Relaxed point defects in Zn2NiO4 (P4122)

Each is one defect in a periodic cell, named by the atoms that it adds and removes. Nearby atoms may have rearranged, and its site needn't be the most stable one. Unless it was free, the lattice is the bulk crystal's, which may come from another functional.

One O vacancy (Ni16O63Zn32, charge +2), loosely relaxed in r2SCAN:
111
Lattice="5.8824 5.8824 -8.0957 5.8824 -5.8824 -8.0957 -5.8824 5.8824 -8.0957" pbc="T T T"
Zn 4.448 5.871 -22.297
O 4.301 3.061 -20.398
Ni 2.939 4.338 -20.233
Zn 5.874 4.444 -20.242
O 4.239 5.707 -20.229
O 7.477 3.06 -20.086
O 2.842 4.275 -18.363
O 6.089 1.611 -18.318
Ni 1.527 2.925 -18.214
Ni 7.4 2.955 -18.229
O 6.089 4.292 -18.201
Zn 1.453 5.848 -18.164
Ni 1.525 8.82 -18.208
O 2.843 1.571 -18.057
O 8.7 1.591 -18.057
O 2.834 7.455 -18.068
Zn 4.422 4.425 -17.22
O 1.59 8.707 -16.352
Zn 5.851 1.484 -16.34
O 1.605 2.825 -16.343
O 7.432 2.838 -16.341
O 1.618 0.206 -16.161
O 4.316 0.22 -16.177
O 10.134 0.212 -16.238
Ni 2.952 1.514 -16.195
Ni 8.802 1.537 -16.195
O 4.285 6.077 -16.2
Ni 2.946 7.4 -16.188
O 7.42 0.257 -16.127
O 1.603 6.093 -16.144
O 4.336 2.815 -16.033
Zn 1.413 4.412 -15.209
Zn 1.437 10.283 -15.203
O 3.101 1.582 -14.317
O 8.958 1.593 -14.337
O 3.052 7.464 -14.323
Zn 4.282 -0.085 -14.191
O -0.19 1.613 -14.158
Ni 4.253 3.034 -14.21
O 5.666 4.216 -14.208
O -0.217 4.286 -14.192
Zn 4.444 5.895 -14.16
O -0.209 10.161 -14.194
O -0.21 7.491 -14.136
O 8.922 -1.583 -14.009
O 2.971 4.33 -13.993
Zn 1.47 1.478 -13.153
Zn 1.469 7.367 -13.163
Zn 7.883 1.4 -12.805
O -1.606 3.023 -12.306
O 4.286 3.035 -12.339
O 1.602 -0.197 -12.178
O 4.287 -0.174 -12.165
O 1.605 5.681 -12.175
Ni 2.933 -1.519 -12.149
Zn 5.856 -1.498 -12.132
O 7.461 -0.27 -12.132
Zn -0.008 4.417 -12.138
Ni 2.93 4.365 -12.131
Zn 5.868 4.409 -12.139
O -1.613 5.663 -12.121
O 4.275 5.675 -12.131
O 7.475 -2.856 -11.982
O 7.457 3.048 -11.99
O 1.578 3.054 -11.984
Zn -1.497 7.353 -11.175
Zn -1.421 1.473 -11.087
Zn 4.412 1.481 -11.122
Zn 4.409 7.35 -11.125
O 2.836 -1.576 -10.28
O -3.044 4.296 -10.273
O 2.837 4.308 -10.275
O 6.091 -4.29 -10.149
O 6.087 -1.624 -10.083
Zn 1.477 0.011 -10.119
O 0.226 1.614 -10.122
O 6.097 1.598 -10.15
Ni 1.529 2.953 -10.111
O 0.211 4.29 -10.088
O 6.09 4.27 -10.09
Zn 1.47 5.885 -10.125
O 2.841 1.603 -9.963
Zn 4.407 -1.464 -9.11
Zn -1.464 4.401 -9.113
Zn 4.415 4.411 -9.11
O 1.599 2.856 -8.244
Zn 5.876 -4.425 -8.112
O 1.607 0.22 -8.066
O 4.279 0.213 -8.13
Zn 0.01 1.475 -8.081
Ni 2.946 1.534 -8.094
Zn 5.878 1.468 -8.093
O 4.29 -3.045 -7.955
O -1.591 2.832 -7.941
O 4.301 2.839 -7.941
Zn 1.477 -1.448 -7.091
Zn 1.458 4.428 -7.073
O 3.052 1.589 -6.227
Ni 4.37 -2.938 -6.087
Zn 4.409 0.006 -6.078
Ni -1.533 2.938 -6.072
Ni 4.356 2.946 -6.073
O -0.233 4.315 -6.1
O -0.201 1.622 -6.042
O 3.045 -1.588 -5.92
O -2.886 4.255 -5.921
Zn 1.475 1.461 -5.065
O -1.601 3.047 -4.201
Ni 2.938 -1.523 -4.051
O 1.593 -0.222 -4.089
Zn 1.462 -0.007 -2.033

One O vacancy (Ni16O63Zn32, charge +1, atomic moments summing to 0.9 μB), loosely relaxed in r2SCAN:
111
Lattice="5.8824 5.8824 -8.0957 5.8824 -5.8824 -8.0957 -5.8824 5.8824 -8.0957" pbc="T T T"
Zn 4.451 5.873 -22.298
O 4.3 3.062 -20.398
Zn 5.875 4.445 -20.241
O 4.239 5.708 -20.23
O 7.477 3.06 -20.087
O 2.841 4.276 -18.366
O 6.092 1.61 -18.32
Ni 1.527 2.926 -18.214
Ni 7.402 2.954 -18.227
O 6.089 4.292 -18.202
Zn 1.446 5.847 -18.166
Ni 1.521 8.822 -18.211
O 2.84 1.572 -18.063
O 8.704 1.593 -18.052
O 2.832 7.459 -18.075
Zn 4.421 4.412 -17.211
O 1.586 8.71 -16.354
Zn 5.853 1.482 -16.338
O 1.607 2.829 -16.342
O 7.439 2.838 -16.341
O 1.612 0.202 -16.166
O 4.315 0.211 -16.183
O 10.14 0.212 -16.237
Ni 2.952 1.513 -16.195
Ni 8.804 1.536 -16.193
O 1.594 6.097 -16.159
O 4.28 6.081 -16.22
Ni 2.942 7.399 -16.195
O 7.423 0.257 -16.115
O 4.344 2.8 -16.052
Zn 1.438 4.418 -15.186
Zn 1.439 10.285 -15.204
O 3.096 1.559 -14.322
O 8.96 1.593 -14.335
O 3.046 7.465 -14.33
Zn 4.286 -0.083 -14.191
O -0.189 1.612 -14.153
Ni 4.292 2.994 -14.211
O 5.689 4.225 -14.212
O -0.218 4.285 -14.192
Zn 4.418 5.859 -14.17
O -0.208 10.161 -14.193
O -0.211 7.494 -14.132
O 8.922 -1.581 -14.01
O 2.954 4.403 -13.985
Zn 1.483 1.488 -13.158
Zn 1.471 7.355 -13.159
Zn 7.876 1.403 -12.809
O -1.603 3.027 -12.301
O 4.282 3.043 -12.331
Ni 2.933 -1.518 -12.15
O 1.603 -0.196 -12.18
O 4.29 -0.175 -12.161
Zn 5.858 4.408 -12.156
Zn 5.854 -1.499 -12.135
Ni 8.821 -1.544 -12.139
O 7.46 -0.27 -12.136
Zn 0.001 4.428 -12.142
Ni 2.925 4.378 -12.145
O -1.612 5.666 -12.118
O 1.595 5.698 -12.145
O 4.276 5.682 -12.112
O 7.474 -2.857 -11.987
O 7.459 3.05 -11.991
O 1.578 3.059 -11.985
Zn -1.492 7.356 -11.168
Zn -1.419 1.474 -11.086
Zn 4.41 1.498 -11.131
Zn 4.408 7.349 -11.122
O 2.838 -1.575 -10.28
O -3.045 4.297 -10.273
O 2.835 4.302 -10.266
O 6.096 1.598 -10.157
O 6.09 -4.287 -10.147
O 6.082 -1.627 -10.089
Zn 1.477 0.01 -10.117
O 0.226 1.609 -10.124
Ni 1.53 2.952 -10.112
O 0.208 4.285 -10.086
O 6.088 4.271 -10.098
Zn 1.473 5.879 -10.11
O 2.842 1.601 -9.96
Zn 4.408 -1.462 -9.107
Zn -1.464 4.399 -9.113
Zn 4.411 4.411 -9.118
O 1.594 2.85 -8.241
Zn 5.881 -4.422 -8.106
O 1.61 0.218 -8.063
O 4.279 0.214 -8.128
Zn 0.006 1.463 -8.081
Ni 2.945 1.534 -8.093
Zn 5.877 1.469 -8.094
O 4.292 -3.043 -7.951
O -1.59 2.831 -7.943
O 4.3 2.843 -7.94
Zn 1.477 -1.452 -7.082
Zn 1.458 4.424 -7.074
O 3.048 1.593 -6.225
Ni 4.374 -2.934 -6.081
Zn 4.415 0.007 -6.076
Ni -1.537 2.931 -6.074
Ni 4.356 2.947 -6.074
O -0.232 4.306 -6.1
O -0.216 1.603 -6.04
O 3.051 -1.589 -5.918
O -2.885 4.251 -5.922
Zn 1.466 1.458 -5.069
O -1.603 3.044 -4.202
Ni 2.939 -1.52 -4.05
O 1.593 -0.221 -4.087
Zn 1.458 -0.007 -2.034

One Ni vacancy (Ni15O64Zn32, charge -4), loosely relaxed in r2SCAN:
111
Lattice="5.8824 5.8824 -8.0957 5.8824 -5.8824 -8.0957 -5.8824 5.8824 -8.0957" pbc="T T T"
Zn 4.449 5.885 -22.308
Zn 5.861 4.412 -20.237
O 4.282 5.687 -20.248
O 7.462 3.038 -20.099
Zn 4.423 7.333 -19.237
O 2.819 4.327 -18.406
O 6.083 1.615 -18.283
O 2.758 1.664 -18.225
Ni 7.393 2.948 -18.225
O 6.072 4.284 -18.211
Ni 1.532 8.807 -18.217
O 8.706 1.596 -18.06
O 2.844 7.438 -18.068
Zn 4.364 4.348 -17.183
O 1.391 2.971 -16.458
O 7.451 2.834 -16.354
O 1.584 8.657 -16.348
O 7.462 0.243 -16.15
O 10.188 0.242 -16.237
Zn 0.146 1.494 -16.16
Zn 5.74 1.494 -16.228
Ni 8.825 1.534 -16.194
O 1.601 6.069 -16.163
O 4.285 6.069 -16.224
Ni 2.943 7.365 -16.194
O 1.385 0.023 -16.073
O 4.495 2.972 -15.93
Zn 1.521 4.348 -15.204
Zn 7.327 4.39 -15.177
Zn 1.409 10.193 -15.164
Zn 4.218 0.063 -14.387
O 8.943 1.596 -14.328
O 3.043 7.437 -14.319
O 3.127 1.666 -14.165
O -0.186 4.285 -14.176
Zn -1.465 5.874 -14.155
Zn 4.442 5.866 -14.16
O -0.249 10.118 -14.175
O -0.197 1.616 -14.105
O 5.68 1.608 -14.097
Ni 4.402 2.972 -14.121
O 5.748 4.34 -14.086
O -0.214 7.478 -14.137
O 3.065 4.327 -13.982
Zn 1.535 1.478 -13.207
Zn 7.35 1.501 -13.187
Zn 1.463 7.334 -13.151
O -1.575 3.039 -12.287
O -1.62 8.924 -12.314
Ni 2.928 -1.523 -12.164
Ni 8.809 -1.508 -12.177
Zn 5.859 -1.387 -12.221
O 1.581 -0.214 -12.19
O 4.24 -0.198 -12.191
O 7.498 -0.17 -12.211
O 4.334 3.108 -12.222
Zn 0.025 4.412 -12.151
O 7.433 -2.773 -12.07
Ni -2.924 4.359 -12.128
Ni 2.959 4.373 -12.115
Zn 5.91 4.494 -12.072
O -1.577 5.669 -12.102
O 1.605 5.686 -12.139
O 4.27 5.712 -12.081
O 1.624 3.042 -11.977
O 7.495 3.045 -11.983
Zn 4.402 1.461 -11.203
Zn -1.532 7.36 -11.084
O 2.84 -1.583 -10.281
O -3.012 4.258 -10.259
O 6.085 -4.275 -10.195
Ni 7.365 -2.912 -10.172
O 6.02 -1.542 -10.206
O 0.216 1.597 -10.154
O 6.076 1.596 -10.169
O 2.857 4.3 -10.239
Zn 1.467 -0.008 -10.136
Zn 7.327 -0.014 -10.132
Ni 1.554 2.929 -10.124
O 0.252 4.235 -10.117
O 6.139 4.284 -10.082
Zn 1.436 5.884 -10.079
O 2.862 1.561 -9.968
Zn -4.216 5.945 -9.904
Zn 4.441 -1.491 -9.116
Zn -1.406 4.311 -9.128
Zn 4.476 4.437 -9.093
O 1.59 2.826 -8.242
O -1.382 5.905 -8.218
O 1.607 0.187 -8.078
O 4.277 0.187 -8.118
Zn 0.014 1.434 -8.087
Zn 5.872 1.434 -8.109
Ni 2.942 1.508 -8.098
O 4.297 2.826 -7.953
O 4.317 -3.048 -7.937
O -1.58 2.775 -7.943
Zn 1.41 4.437 -7.103
O 3.023 1.562 -6.228
Ni 4.375 -2.935 -6.067
Ni -1.529 2.924 -6.074
Ni 4.332 2.929 -6.071
O -0.253 4.284 -6.114
O -0.192 1.596 -6.027
O 3.03 4.3 -5.958
O 3.045 -1.583 -5.916
O -2.867 4.258 -5.937
Zn 1.484 1.461 -4.992
O -1.609 3.046 -4.213
O 1.645 -0.2 -4.006
Zn -1.466 1.5 -3.01

One Ni vacancy (Ni15O64Zn32, charge -2, atomic moments summing to 1.8 μB), relaxed in r2SCAN:
111
Lattice="5.8824 5.8824 -8.0957 5.8824 -5.8824 -8.0957 -5.8824 5.8824 -8.0957" pbc="T T T"
Zn 5.864 4.416 -20.237
O 4.274 5.684 -20.239
O 7.462 3.042 -20.093
Zn 4.422 7.339 -19.237
O 2.821 4.32 -18.399
O 6.078 1.611 -18.276
O 2.767 1.654 -18.196
Ni 7.392 2.946 -18.222
O 6.073 4.284 -18.207
Ni 1.536 8.811 -18.217
O 8.709 1.598 -18.06
O 2.842 7.445 -18.067
Zn 4.373 4.381 -17.199
O 7.453 2.832 -16.352
O 1.381 2.986 -16.449
O 1.586 8.665 -16.35
O 7.46 0.242 -16.155
O 10.19 0.243 -16.233
Zn 0.144 1.478 -16.155
Zn 5.741 1.477 -16.233
Ni 8.825 1.54 -16.193
O 1.603 6.076 -16.167
O 4.283 6.076 -16.22
Ni 2.943 7.374 -16.194
O 1.443 0.029 -16.099
O 4.497 2.983 -15.938
Zn 1.513 4.38 -15.188
Zn 7.342 4.393 -15.179
Zn 1.413 10.19 -15.155
Zn 4.262 0.041 -14.329
O 8.94 1.598 -14.327
O 3.043 7.446 -14.321
Zn 10.318 0.005 -14.2
O 3.12 1.656 -14.188
O -0.188 4.284 -14.179
Zn -1.463 5.877 -14.16
Zn 4.436 5.876 -14.159
O -0.248 10.129 -14.175
O -0.194 1.612 -14.111
O 5.673 1.601 -14.115
Ni 4.397 2.97 -14.128
O 5.74 4.328 -14.101
O -0.214 7.483 -14.135
O 3.064 4.321 -13.988
Zn 1.523 1.481 -13.189
Zn 7.346 1.488 -13.184
Zn 1.464 7.34 -13.152
O -1.576 3.043 -12.294
O -1.614 8.93 -12.312
Ni 2.929 -1.527 -12.161
Ni 8.809 -1.511 -12.171
Zn 5.862 -1.419 -12.205
O 1.587 -0.212 -12.19
O 4.246 -0.2 -12.191
O 7.488 -0.185 -12.206
O 4.326 3.089 -12.238
Zn 0.022 4.416 -12.151
O 7.443 -2.796 -12.053
Ni -2.925 4.355 -12.132
Ni 2.959 4.371 -12.121
Zn 5.906 4.463 -12.09
O -1.583 5.671 -12.103
O 1.612 5.684 -12.149
O 4.28 5.698 -12.086
O 1.618 3.047 -11.979
O 7.489 3.044 -11.986
Zn 4.408 1.454 -11.178
Zn -1.521 7.362 -11.104
O 2.835 -1.583 -10.283
O -3.012 4.261 -10.265
O 6.095 -4.284 -10.178
Ni 7.371 -2.915 -10.162
O 6.028 -1.556 -10.194
O 0.217 1.601 -10.156
O 6.081 1.604 -10.164
O 2.856 4.3 -10.249
Zn 1.465 -0.005 -10.132
Zn 7.331 -0.008 -10.133
Ni 1.551 2.932 -10.123
O 0.251 4.247 -10.117
O 6.137 4.297 -10.081
Zn 1.45 5.888 -10.092
O 2.855 1.567 -9.967
Zn -4.258 5.923 -9.965
Zn 4.427 -1.488 -9.113
Zn -1.41 4.307 -9.136
Zn 4.456 4.436 -9.093
O 1.59 2.829 -8.246
O -1.439 5.91 -8.192
O 1.608 0.192 -8.075
O 4.278 0.192 -8.121
Zn 0.012 1.439 -8.091
Zn 5.873 1.439 -8.104
Ni 2.943 1.512 -8.098
O 4.313 -3.05 -7.938
O -1.582 2.783 -7.941
O 4.296 2.829 -7.949
Zn 1.431 4.436 -7.103
O 3.03 1.567 -6.229
Ni 4.375 -2.937 -6.07
Ni -1.532 2.929 -6.074
Ni 4.335 2.932 -6.072
O -0.249 4.296 -6.117
O -0.196 1.603 -6.032
O 3.051 -1.584 -5.914
O -2.867 4.261 -5.931
O 3.03 4.299 -5.948
Zn 1.479 1.455 -5.018
O -1.604 3.045 -4.21
O 1.638 -0.201 -4.005
Zn -1.462 1.489 -3.011

One Ni vacancy (Ni15O64Zn32, charge -3, atomic moments summing to 0.9 μB), relaxed in r2SCAN:
111
Lattice="5.8824 5.8824 -8.0957 5.8824 -5.8824 -8.0957 -5.8824 5.8824 -8.0957" pbc="T T T"
Zn 5.864 4.411 -20.238
O 4.279 5.684 -20.243
O 7.464 3.037 -20.096
Zn 4.421 7.335 -19.236
O 2.822 4.328 -18.402
O 6.085 1.612 -18.28
Ni 1.499 2.967 -18.251
O 2.781 1.666 -18.209
Ni 7.396 2.946 -18.224
O 6.074 4.283 -18.211
Ni 1.531 8.807 -18.218
O 8.712 1.597 -18.06
O 2.842 7.439 -18.068
Zn 4.371 4.375 -17.199
O 7.451 2.831 -16.353
O 1.385 2.987 -16.446
O 1.585 8.659 -16.35
O 7.459 0.243 -16.154
O 10.191 0.242 -16.234
Zn 5.731 1.479 -16.237
Ni 8.825 1.538 -16.193
O 1.6 6.074 -16.168
O 4.285 6.074 -16.22
Ni 2.943 7.369 -16.194
O 1.432 0.029 -16.065
Zn 0.154 1.481 -16.15
O 4.501 2.988 -15.942
Zn 1.513 4.373 -15.19
Zn 7.333 4.392 -15.176
Zn 1.411 10.185 -15.156
Zn 4.213 0.057 -14.376
O 8.937 1.597 -14.328
O 3.044 7.439 -14.32
Zn 10.322 0.003 -14.205
O 3.104 1.666 -14.18
O -0.189 4.283 -14.177
Zn -1.465 5.875 -14.158
Zn 4.445 5.87 -14.157
O -0.249 10.123 -14.176
O -0.2 1.612 -14.106
O 5.663 1.597 -14.118
Ni 4.387 2.966 -14.136
O 5.743 4.328 -14.093
O -0.214 7.481 -14.136
O 3.063 4.327 -13.987
Zn 1.522 1.476 -13.191
Zn 7.335 1.497 -13.194
Zn 1.465 7.336 -13.152
O -1.577 3.038 -12.291
O -1.617 8.927 -12.313
Ni 2.93 -1.526 -12.159
Ni 8.809 -1.509 -12.173
Zn 5.859 -1.396 -12.217
O 1.583 -0.217 -12.188
O 4.242 -0.2 -12.184
O 7.492 -0.175 -12.211
O 4.328 3.098 -12.241
Zn 0.022 4.412 -12.15
O 7.44 -2.785 -12.051
Ni -2.926 4.357 -12.132
Ni 2.959 4.373 -12.119
Zn 5.909 4.486 -12.076
O -1.58 5.667 -12.104
O 1.607 5.684 -12.145
O 4.275 5.707 -12.082
O 1.62 3.044 -11.978
O 7.489 3.043 -11.986
Zn 4.401 1.46 -11.196
Zn -1.517 7.358 -11.101
O 2.838 -1.583 -10.28
O -3.014 4.258 -10.264
O 6.104 -4.286 -10.174
O 6.026 -1.555 -10.2
O 0.217 1.599 -10.155
O 6.075 1.6 -10.169
O 2.858 4.299 -10.245
Zn 1.467 -0.007 -10.133
Zn 7.323 -0.011 -10.136
Ni 1.553 2.931 -10.124
O 0.252 4.241 -10.116
O 6.139 4.29 -10.078
Zn 1.446 5.885 -10.087
O 2.858 1.566 -9.968
Zn -4.21 5.94 -9.914
Zn 4.436 -1.489 -9.116
Zn -1.408 4.304 -9.134
Zn 4.469 4.436 -9.095
O 1.59 2.828 -8.245
O -1.432 5.913 -8.225
O 1.607 0.189 -8.077
O 4.277 0.19 -8.119
Zn 0.014 1.438 -8.088
Zn 5.871 1.437 -8.108
Ni 2.942 1.51 -8.098
O 4.296 2.828 -7.951
O 4.316 -3.051 -7.938
O -1.581 2.777 -7.941
Zn 1.418 4.436 -7.102
O 3.027 1.566 -6.228
Ni 4.372 -2.937 -6.067
Ni -1.528 2.925 -6.073
Ni 4.332 2.931 -6.071
O -0.253 4.29 -6.119
O -0.19 1.6 -6.027
O 3.028 4.3 -5.952
O 3.047 -1.584 -5.916
O -2.864 4.257 -5.932
Zn 1.484 1.46 -5
O -1.603 3.044 -4.21
O 1.644 -0.2 -4.011
Zn -1.451 1.497 -3.002

One Ni vacancy (Ni15O64Zn32, charge -1, atomic moments summing to 2.7 μB), relaxed in r2SCAN:
111
Lattice="5.8824 5.8824 -8.0957 5.8824 -5.8824 -8.0957 -5.8824 5.8824 -8.0957" pbc="T T T"
Zn 5.864 4.418 -20.235
O 4.271 5.685 -20.236
O 7.462 3.044 -20.089
O 2.824 4.318 -18.401
O 6.079 1.61 -18.269
O 2.777 1.642 -18.218
Ni 7.394 2.944 -18.219
O 6.074 4.282 -18.201
Ni 1.539 8.814 -18.217
O 8.712 1.598 -18.06
O 2.842 7.451 -18.067
Zn 4.376 4.393 -17.207
O 1.413 2.98 -16.453
O 1.588 8.67 -16.352
O 7.454 2.834 -16.35
O 7.467 0.24 -16.157
O 10.185 0.241 -16.231
Zn 0.124 1.477 -16.159
Zn 5.76 1.476 -16.229
Ni 8.825 1.541 -16.194
O 1.603 6.077 -16.169
O 4.282 6.077 -16.22
Ni 2.942 7.376 -16.194
O 1.455 0.03 -16.121
O 4.466 2.978 -15.937
Zn 1.508 4.392 -15.182
Zn 7.349 4.398 -15.178
Zn 1.415 10.19 -15.152
Zn 4.271 0.034 -14.3
O 8.937 1.599 -14.327
O 3.043 7.449 -14.322
Zn 10.312 0.007 -14.195
O 3.111 1.635 -14.164
O -0.19 4.283 -14.186
Zn -1.462 5.88 -14.163
Zn 4.429 5.877 -14.161
O -0.247 10.137 -14.177
O -0.194 1.612 -14.12
O 5.668 1.599 -14.121
Ni 4.378 2.955 -14.125
O 5.728 4.313 -14.117
O -0.213 7.488 -14.136
O 3.059 4.314 -13.988
Zn 1.5 1.482 -13.166
Zn 7.345 1.485 -13.182
Zn 1.464 7.343 -13.152
O -1.576 3.045 -12.297
O -1.611 8.936 -12.316
Ni 2.929 -1.53 -12.158
Ni 8.809 -1.509 -12.173
Zn 5.863 -1.434 -12.193
O 1.588 -0.214 -12.184
O 4.255 -0.206 -12.18
O 7.482 -0.19 -12.202
O 4.328 3.084 -12.243
Zn 0.023 4.418 -12.153
O 1.615 5.684 -12.153
O 7.44 -2.798 -12.051
Ni -2.925 4.355 -12.133
Ni 2.958 4.371 -12.12
Zn 5.906 4.451 -12.102
O -1.584 5.67 -12.107
O 4.286 5.691 -12.091
O 7.488 3.045 -11.987
O 1.614 3.052 -11.975
Zn 4.41 1.453 -11.167
Zn -1.46 1.462 -11.14
Zn -1.498 7.365 -11.125
O 2.832 -1.584 -10.283
O -3.01 4.265 -10.267
O 2.857 4.3 -10.251
O 6.099 -4.285 -10.172
Ni 7.388 -2.926 -10.168
O 6.038 -1.569 -10.179
O 0.216 1.605 -10.155
O 6.085 1.608 -10.161
Zn 1.464 -0.003 -10.127
Zn 7.337 -0.002 -10.133
Ni 1.548 2.935 -10.12
O 0.25 4.253 -10.115
O 6.14 4.306 -10.081
Zn 1.457 5.888 -10.098
O 2.852 1.57 -9.967
Zn -4.265 5.92 -9.991
Zn 4.418 -1.482 -9.115
Zn -1.412 4.307 -9.138
Zn 4.451 4.435 -9.095
O 1.589 2.831 -8.245
O -1.445 5.909 -8.167
O 1.608 0.195 -8.073
O 4.278 0.196 -8.123
Zn 0.011 1.442 -8.092
Zn 5.874 1.443 -8.103
Ni 2.943 1.516 -8.098
O 4.312 -3.046 -7.942
O -1.584 2.786 -7.939
O 4.297 2.832 -7.95
Zn 1.436 4.435 -7.102
O 3.033 1.571 -6.229
Ni 4.373 -2.937 -6.072
Ni -1.535 2.93 -6.073
Ni 4.337 2.935 -6.076
O -0.252 4.302 -6.113
O -0.201 1.605 -6.034
O 3.053 -1.583 -5.913
O -2.868 4.263 -5.929
O 3.03 4.301 -5.946
Zn 1.476 1.453 -5.031
O -1.604 3.042 -4.208
O 1.633 -0.204 -4.013
Zn -1.461 1.481 -3.013

One interstitial O atom (Ni16O65Zn32, charge -2), loosely relaxed in r2SCAN:
113
Lattice="5.8824 5.8824 -8.0957 5.8824 -5.8824 -8.0957 -5.8824 5.8824 -8.0957" pbc="T T T"
Zn 4.427 5.856 -22.272
Ni 2.97 4.344 -20.245
Zn 5.903 4.42 -20.242
O 4.303 5.662 -20.205
O 7.481 3.052 -20.088
Zn 4.407 7.322 -19.207
O 2.843 4.265 -18.379
O 6.094 1.62 -18.25
Ni 1.538 2.888 -18.281
Ni 7.418 2.955 -18.213
O 6.101 4.292 -18.178
Ni 1.511 8.792 -18.209
O 2.86 1.541 -18.063
O 8.739 1.609 -18.061
Zn 1.416 5.778 -18.127
O 2.833 7.459 -18.071
Zn 4.411 4.445 -17.198
O 1.603 2.806 -16.385
O 7.478 2.853 -16.339
O 1.587 8.698 -16.349
O 1.601 0.199 -16.159
O 4.301 0.226 -16.212
O 7.468 0.226 -16.175
O 10.166 0.2 -16.228
Ni 2.942 1.521 -16.204
Zn 5.884 1.492 -16.192
Ni 8.826 1.522 -16.182
O 4.354 6.141 -16.248
Zn 0.001 7.174 -16.19
Ni 3.018 7.463 -16.215
O 1.827 6.159 -16.138
O 4.29 2.853 -16.046
Zn 1.44 4.384 -15.152
Zn 1.478 10.271 -15.201
O 8.908 1.542 -14.323
O 3.029 1.608 -14.326
O 3.084 7.517 -14.334
Zn 4.398 0.032 -14.167
Ni 4.349 2.954 -14.173
O 5.666 4.292 -14.205
Zn 4.418 5.905 -14.191
O -0.206 7.438 -14.156
O -0.186 10.135 -14.202
O -0.215 1.563 -14.117
O 5.675 1.62 -14.135
O 3.047 -1.559 -14.018
O -0.205 4.157 -13.965
O 3.026 4.304 -14.03
Zn 1.491 7.363 -13.191
Zn 1.462 1.495 -13.138
Zn 7.349 1.454 -13.146
O 4.29 -2.812 -12.307
O 4.285 3.051 -12.297
O -1.551 8.918 -12.3
Zn 5.919 -1.441 -12.236
O 1.605 -0.188 -12.158
O 7.526 -0.208 -12.159
O -1.65 3.006 -12.25
Ni 2.938 4.376 -12.15
O 1.611 5.702 -12.177
Ni 2.947 -1.505 -12.141
O 4.275 -0.18 -12.114
Zn -0.031 4.441 -12.063
Zn 5.864 4.415 -12.142
O -1.643 5.674 -12.123
O 4.28 5.693 -12.133
O 7.539 -2.881 -12.043
O 7.438 3.03 -11.987
O 1.594 3.069 -11.985
Zn 4.395 1.48 -11.099
Zn -1.463 7.34 -11.143
O 6.08 -1.748 -10.343
O 2.856 -1.576 -10.26
O -3.063 4.277 -10.267
O 2.841 4.322 -10.273
O 6.102 -4.329 -10.176
O 0.207 1.636 -10.164
Zn 1.466 0.024 -10.098
O 6.089 1.551 -10.129
Ni 1.515 2.983 -10.116
O 6.073 4.248 -10.087
O 0.201 4.327 -10.105
Zn 1.488 5.913 -10.123
O 2.803 1.631 -9.954
Zn 4.435 -1.499 -9.14
Zn 4.409 4.388 -9.088
Zn -1.469 4.466 -9.12
O 1.53 2.943 -8.256
Zn 5.884 -4.395 -8.098
O 5.895 -0.906 -8.126
O 4.063 0.272 -8.131
Zn 0.002 1.567 -8.096
Ni 2.868 1.58 -8.071
O 1.533 0.257 -8.04
O 4.281 -3.074 -7.906
O 4.299 2.816 -7.938
O -1.525 2.943 -7.94
Zn 1.469 -1.439 -7.092
Zn 1.475 4.465 -7.076
O 3.047 1.584 -6.215
Zn 4.449 -0.089 -6.141
Ni 4.373 2.916 -6.079
Ni -1.51 2.985 -6.079
O -0.196 4.329 -6.093
Ni 4.345 -2.988 -6.013
O -0.205 1.636 -6.03
O 3.035 -1.619 -5.908
O 3.067 4.284 -5.926
Zn 1.474 1.434 -5.08
O 1.58 -0.227 -4.083
Ni 2.914 -1.541 -4.042
Zn -1.458 1.495 -3.058
Zn 1.462 -0.032 -2.016
